Relaxed structures from a DFT study of the aqueous cleavage of the Si-O bond of Si(OH)3-OSn(OH)3 (a cluster model of a silicate of Sn) by water; 3 further explicit waters

They can include metastable forms and fragments. Learned potentials proposed many of the starting structures.

The reactants' complex (14 H, 11 O, 1 Si and 1 Sn atoms, singlet), relaxed in B3LYP-D4 in a continuum of water:
27
pbc="F F F"
O -2.297 0.915 0.427
Sn -0.491 1.266 -0.769
O 1.421 1.461 -1.956
O 0.708 1.423 0.879
O -0.208 -0.756 -0.702
Si 1.023 -1.782 -0.671
O 2.314 -0.956 -1.31
O 1.342 -2.356 0.827
O 0.825 -3.088 -1.649
O 0.595 -0.509 2.646
O -0.781 3.274 -0.726
O -2.079 -0.807 2.351
O -1.53 1.121 -2.504
H -2.675 1.725 0.808
H 1.943 0.62 -1.841
H 0.767 2.34 1.188
H -2.246 -1.707 2.03
H 1.138 -1.742 1.579
H 0.269 -3.816 -1.333
H -1.552 0.197 -2.798
H 1.065 -0.312 3.47
H -1.342 3.553 -1.467
H 0.676 0.302 2.058
H 1.264 1.557 -2.911
H -2.225 0.233 1.182
H -1.111 -0.779 2.564
H 3.186 -1.373 -1.371

The products' complex (14 H, 11 O, 1 Si and 1 Sn atoms, singlet), relaxed in B3LYP-D4 in a continuum of water:
27
pbc="F F F"
O -0.625 1.412 -1.251
Sn -1.386 0.274 0.264
O -2.053 -1.003 1.726
O 0.458 0.571 1.432
O -2.29 1.918 1.027
Si 2.6 0.015 -1.546
O 2.788 0.564 0.009
O 1.71 1.067 -2.414
O 4.094 -0.109 -2.193
O -3.292 -0.08 -0.92
O 0.117 -1.291 3.3
O 1.903 -1.445 -1.413
O -0.634 -1.336 -0.743
H -0.788 2.353 -1.084
H -2.805 -0.628 2.21
H 0.531 -0.106 2.166
H 3.205 1.431 0.138
H 0.796 1.239 -2.029
H 4.185 -0.29 -3.141
H -3.82 0.724 -1.075
H -3.153 -0.483 -1.795
H 0.562 -2.136 3.132
H -0.759 -1.355 2.834
H 1.32 0.572 0.939
H -0.895 -2.159 -0.301
H -2.697 1.73 1.887
H 0.929 -1.45 -1.157

An intermediate (14 H, 11 O, 1 Si and 1 Sn atoms, singlet), relaxed in B3LYP-D4 in a continuum of water:
27
pbc="F F F"
O -1.095 -0.882 2.318
Sn -1.594 -0.247 0.444
O -1.652 1.813 1.463
O -3.609 -0.384 0.637
O 0.529 0.213 0.212
Si 1.549 -0.05 -1.199
O 1.369 -1.678 -1.338
O 0.698 0.887 -2.245
O 2.952 0.537 -0.552
O 2.882 -0.35 -2.842
O -1.76 0.928 -1.219
O 1.426 -0.1 2.69
O -1.147 -2.044 -0.429
H -1.799 -0.677 2.953
H -1.483 2.553 0.854
H -3.846 -1.036 1.315
H 0.483 -0.395 2.807
H -0.246 1.019 -1.954
H 2.881 0.965 0.314
H 0.984 0.148 1.102
H 2.429 -0.708 -3.623
H -2.474 0.621 -1.798
H 3.331 0.455 -3.148
H -1.014 1.915 2.191
H 1.499 0.735 3.177
H -1.774 -2.267 -1.134
H 0.481 -1.969 -0.994

An intermediate (14 H, 11 O, 1 Si and 1 Sn atoms, singlet), relaxed in B3LYP-D4 in a continuum of water:
27
pbc="F F F"
O -3.12 0.331 0.596
Sn -1.486 0.889 -0.461
O 0.494 1.131 -1.401
O -0.35 1.133 1.414
O -0.821 -1.126 -0.26
Si 0.723 -2.079 0.198
O 2.183 -2.931 0.554
O 1.464 -1.269 -1.085
O 0.64 -1.263 1.681
O -0.24 -3.43 -0.038
O -1.646 2.905 -0.355
O 1.706 2.687 0.502
O -2.145 0.573 -2.35
H -3.716 1.087 0.718
H 1.056 1.751 -0.873
H 0.055 0.243 1.657
H -1.533 -1.74 -0.497
H 2.412 -1.452 -1.168
H 1.414 -1.399 2.247
H -3.095 0.378 -2.342
H 0.234 -4.272 0.027
H -1.982 3.253 -1.196
H 0.413 1.751 1.283
H 0.968 0.243 -1.383
H 1.613 3.653 0.475
H 2.621 2.521 0.778
H 2.137 -3.569 1.28
